Relaxed structures from a DFT study of the aqueous equilibrium C4H3O4⁻ ⇌ C4H2O4²⁻ + H⁺; ligand, in any protonation state: maleate

They can include metastable forms and fragments. Learned potentials proposed many of the starting structures.

A dissolved species (4 C, 2 H and 4 O atoms, charge -2, singlet), relaxed in B3LYP-D4 in a continuum of water:
10
pbc="F F F"
O -1.331 -1.799 -1.009
C -0.139 -1.446 -0.794
O 0.843 -1.667 -1.554
C 0.152 -0.787 0.535
C 0.174 0.525 0.82
C -0.093 1.645 -0.149
O -0.428 1.369 -1.336
O 0.039 2.823 0.306
H 0.37 -1.501 1.34
H 0.412 0.838 1.841

A dissolved species with 12 outer waters (4 C, 26 H and 16 O atoms, charge -2, singlet), relaxed in B3LYP-D4 in a continuum of water:
46
pbc="F F F"
O -0.675 -0.583 0.532
C 0.453 -1.116 0.712
O 0.823 -2.199 0.156
C 1.44 -0.467 1.631
C 1.556 0.856 1.818
C 0.73 1.932 1.164
O 0.885 2.146 -0.069
O -0.029 2.605 1.92
H 2.138 -1.143 2.133
H 2.321 1.232 2.507
O 2.518 -4.025 1.343
H 3.379 -3.874 0.926
H 1.932 -3.34 0.945
O 1.877 0.663 -2.153
H 1.584 1.121 -1.331
H 2.368 -0.138 -1.857
O -0.413 -0.296 -3.361
H -1.134 0.032 -2.779
H 0.41 0.075 -2.953
O -2.241 0.605 -1.402
H -1.91 1.536 -1.437
H -1.658 0.157 -0.748
O 2.309 -3.373 -3.441
H 1.389 -3.274 -3.079
H 2.529 -4.309 -3.321
O -2.439 -0.165 2.612
H -1.754 -0.326 1.922
H -2.002 0.448 3.246
O -1.017 1.614 4.227
H -0.588 2.013 3.425
H -1.573 2.321 4.59
O 3.156 -1.707 -1.364
H 2.427 -1.93 -0.748
H 2.994 -2.306 -2.129
O -1.26 3.191 -1.401
H -0.423 2.904 -0.96
H -1.793 3.524 -0.644
O -2.46 3.683 1.099
H -1.594 3.336 1.413
H -3.039 2.886 1.051
O -3.943 1.326 0.819
H -3.486 0.793 1.515
H -3.501 1.044 -0.01
O -0.132 -2.855 -2.349
H -0.283 -1.965 -2.753
H 0.127 -2.648 -1.418

A dissolved species with 12 outer waters (4 C, 26 H and 16 O atoms, charge -2, singlet), relaxed in B3LYP-D4 in a continuum of water:
46
pbc="F F F"
O -0.587 -2.676 0.28
C 0.638 -2.378 0.367
O 1.481 -2.491 -0.563
C 1.144 -1.951 1.723
C 1.127 -0.703 2.217
C 0.615 0.47 1.449
O 0.315 0.301 0.232
O 0.523 1.588 2.045
H 1.539 -2.769 2.337
H 1.497 -0.509 3.226
O -1.665 0.872 -1.503
H -0.982 0.734 -0.802
H -1.961 1.802 -1.371
O -0.244 -0.568 5.702
H 0.117 0.294 5.383
H -0.394 -0.436 6.649
O -2.132 3.544 -0.901
H -2.135 4.137 -1.668
H -1.223 3.634 -0.512
O 1.036 -1.959 -3.25
H 1.12 -2.186 -2.295
H 0.196 -2.379 -3.544
O -2.398 -1.252 1.828
H -2.297 -0.345 1.504
H -1.729 -1.765 1.317
O -2.359 -1.831 -1.672
H -2.243 -0.856 -1.658
H -1.694 -2.162 -1.024
O -1.478 -2.939 -3.979
H -1.814 -2.428 -4.73
H -1.873 -2.508 -3.175
O 0.391 3.62 0.178
H 0.939 3.222 -0.527
H 0.389 2.921 0.881
O 3.54 -0.626 -0.946
H 3.06 0.189 -1.196
H 2.829 -1.277 -0.755
O 1.873 1.698 -1.517
H 1.415 1.46 -2.357
H 1.321 1.23 -0.847
O 0.809 1.791 4.711
H 0.713 1.722 3.722
H 0.287 2.569 4.96
O 0.248 0.683 -3.551
H -0.502 0.765 -2.919
H 0.548 -0.253 -3.449

A dissolved species with 12 outer waters (4 C, 26 H and 16 O atoms, charge -2, singlet), relaxed in B3LYP-D4 in a continuum of water:
46
pbc="F F F"
O -0.835 -2.176 0.224
C 0.392 -2.39 0.437
O 1.088 -3.269 -0.143
C 1.077 -1.592 1.514
C 1.406 -0.293 1.483
C 1.143 0.668 0.365
O 1.187 0.271 -0.839
O 0.898 1.862 0.704
H 1.321 -2.175 2.41
H 1.866 0.154 2.37
O -2.454 1.423 -1.546
H -1.867 2.182 -1.312
H -1.881 0.825 -2.081
O -1.964 -2.752 -2.136
H -1.611 -2.624 -1.213
H -2.929 -2.75 -2.052
O -0.771 3.48 -0.731
H -0.121 2.908 -0.251
H -1.338 3.845 -0.015
O 1.305 2.365 -2.687
H 1.265 1.632 -2.028
H 0.623 2.983 -2.381
O 4.931 -1.065 0.475
H 5.786 -1.081 0.022
H 4.271 -1.293 -0.226
O 0.109 -4.687 -2.296
H -0.718 -4.195 -2.462
H 0.476 -4.213 -1.511
O -1.242 1.796 2.454
H -0.394 1.906 1.964
H -1.718 1.116 1.904
O -2.382 4.115 1.483
H -2.094 4.862 2.028
H -2.016 3.313 1.933
O 3.027 -1.67 -1.424
H 2.395 -0.924 -1.28
H 2.537 -2.419 -1.026
O -0.445 0.333 4.664
H -0.747 0.877 3.897
H -0.877 0.733 5.433
O -2.437 -0.014 0.828
H -1.815 -0.761 0.663
H -2.472 0.483 -0.026
O -0.733 -0.342 -2.824
H -0.066 -0.246 -2.114
H -1.178 -1.202 -2.65
